Relaxed crystal structures

BaSr3Pt5 (P-62m), relaxed in r2SCAN:
{"group": "P-62m", "cell": {"a": 7.903, "c": 4.131}, "sites": [["Ba", "1a", 0, 0, 0], ["Sr", "3f", 0.42, 0, 0], ["Pt", "2d", "1/3", "2/3", 0.5], ["Pt", "3g", 0.6927, 0, 0.5]]}

BaSr3Pt5 (Cmc21), relaxed in r2SCAN:
{"group": "Cmc2_1", "cell": {"a": 5.474, "b": 20.229, "c": 8.345}, "sites": [["Ba", "4a", 0, 0.9315, 0.088], ["Sr", "4a", 0, 0.5697, 0.9261], ["Sr", "4a", 0, 0.3248, 0.9059], ["Sr", "4a", 0, 0.1756, 0.1031], ["Pt", "4a", 0, 0.7484, 0.0092], ["Pt", "8b", 0.251, 0.8009, 0.2573], ["Pt", "8b", 0.2515, 0.0527, 0.253]]}

BaSr3Pt5 (Pmc21), relaxed in r2SCAN:
{"group": "Pmc2_1", "cell": {"a": 5.459, "b": 10.332, "c": 8.261}, "sites": [["Ba", "2a", 0, 0.0993, 0.1], ["Sr", "2a", 0, 0.4057, 0.9117], ["Sr", "2b", 0.5, 0.8952, 0.9145], ["Sr", "2b", 0.5, 0.6002, 0.1014], ["Pt", "2a", 0, 0.7427, 0.0082], ["Pt", "4c", 0.2567, 0.8508, 0.2535], ["Pt", "4c", 0.2566, 0.6432, 0.758]]}

BaSr3Pt5 (Amm2), relaxed in r2SCAN:
{"group": "Amm2", "cell": {"a": 4.702, "b": 5.448, "c": 18.01}, "sites": [["Ba", "2b", 0.5, 0, 0.163], ["Sr", "2b", 0.5, 0, 0.8368], ["Sr", "2a", 0, 0, 0.5935], ["Sr", "2a", 0, 0, 0.4031], ["Pt", "2a", 0, 0, -0.0032], ["Pt", "4e", 0.5, 0.251, -0.0029], ["Pt", "4d", 0, 0.2519, 0.2511]]}

BaSr3Pt5 (Pbcm), relaxed in r2SCAN:
{"group": "Pbcm", "cell": {"a": 40.297, "b": 8.419, "c": 5.46}, "sites": [["Ba", "4d", 0.2815, 0.4163, 0.25], ["Ba", "4d", 0.349, 0.9192, 0.25], ["Sr", "4d", 0.0232, 0.4073, 0.25], ["Sr", "4d", 0.1021, 0.5916, 0.25], ["Sr", "4d", 0.1488, 0.0981, 0.25], ["Sr", "4d", 0.2253, 0.9077, 0.25], ["Sr", "4d", 0.4098, 0.4145, 0.25], ["Sr", "4d", 0.4706, 0.9165, 0.25], ["Pt", "4d", 0.0624, 0.0003, 0.25], ["Pt", "4d", 0.1864, 0.4945, 0.25], ["Pt", "4c", 0.0853, 0.25, 0], ["Pt", "4c", 0.2132, 0.25, 0], ["Pt", "4c", 0.3477, 0.25, 0], ["Pt", "4c", 0.4694, 0.25, 0], ["Pt", "4c", 0.9602, 0.25, 0], ["Pt", "4c", 0.8353, 0.25, 0], ["Pt", "4c", 0.714, 0.25, 0], ["Pt", "4c", 0.5886, 0.25, 0]]}

Sr4Pt5 (Cmce), relaxed in r2SCAN:
{"group": "Cmce", "cell": {"a": 5.47, "b": 19.896, "c": 8.272}, "sites": [["Sr", "8f", 0, 0.076, 0.4018], ["Sr", "8f", 0, 0.1812, 0.9191], ["Pt", "4a", 0, 0, 0], ["Pt", "8e", 0.25, 0.1995, 0.25], ["Pt", "8e", 0.25, 0.4472, 0.25]]}

BaSr3Pt5 (Cmcm), relaxed in r2SCAN:
{"group": "Cmcm", "cell": {"a": 4.413, "b": 47.65, "c": 4.523}, "sites": [["Ba", "4c", 0, 0.6536, 0.25], ["Sr", "4c", 0, 0.0326, 0.25], ["Sr", "4c", 0, 0.4185, 0.25], ["Sr", "4c", 0, 0.2742, 0.25], ["Pt", "4c", 0, 0.4849, 0.25], ["Pt", "4c", 0, 0.0987, 0.25], ["Pt", "4c", 0, 0.8734, 0.25], ["Pt", "4c", 0, 0.8195, 0.25], ["Pt", "4c", 0, 0.2082, 0.25]]}

BaSr3Pt3Au2 (Cmcm), relaxed in r2SCAN:
{"group": "Cmcm", "cell": {"a": 4.292, "b": 49.748, "c": 4.581}, "sites": [["Ba", "4c", 0, 0.6524, 0.25], ["Sr", "4c", 0, 0.0307, 0.25], ["Sr", "4c", 0, 0.4219, 0.25], ["Sr", "4c", 0, 0.2734, 0.25], ["Pt", "4c", 0, 0.4845, 0.25], ["Pt", "4c", 0, 0.0946, 0.25], ["Au", "4c", 0, 0.875, 0.25], ["Au", "4c", 0, 0.82, 0.25], ["Pt", "4c", 0, 0.2106, 0.25]]}

BaSr3Pt3Au2 (Cmcm), relaxed in r2SCAN:
{"group": "Cmcm", "cell": {"a": 4.405, "b": 49.867, "c": 4.476}, "sites": [["Ba", "4c", 0, 0.652, 0.25], ["Sr", "4c", 0, 0.0309, 0.25], ["Sr", "4c", 0, 0.4218, 0.25], ["Sr", "4c", 0, 0.2263, 0.25], ["Pt", "4c", 0, 0.4846, 0.25], ["Pt", "4c", 0, 0.0939, 0.25], ["Au", "4c", 0, 0.8749, 0.25], ["Au", "4c", 0, 0.8204, 0.25], ["Pt", "4c", 0, 0.2885, 0.25]]}
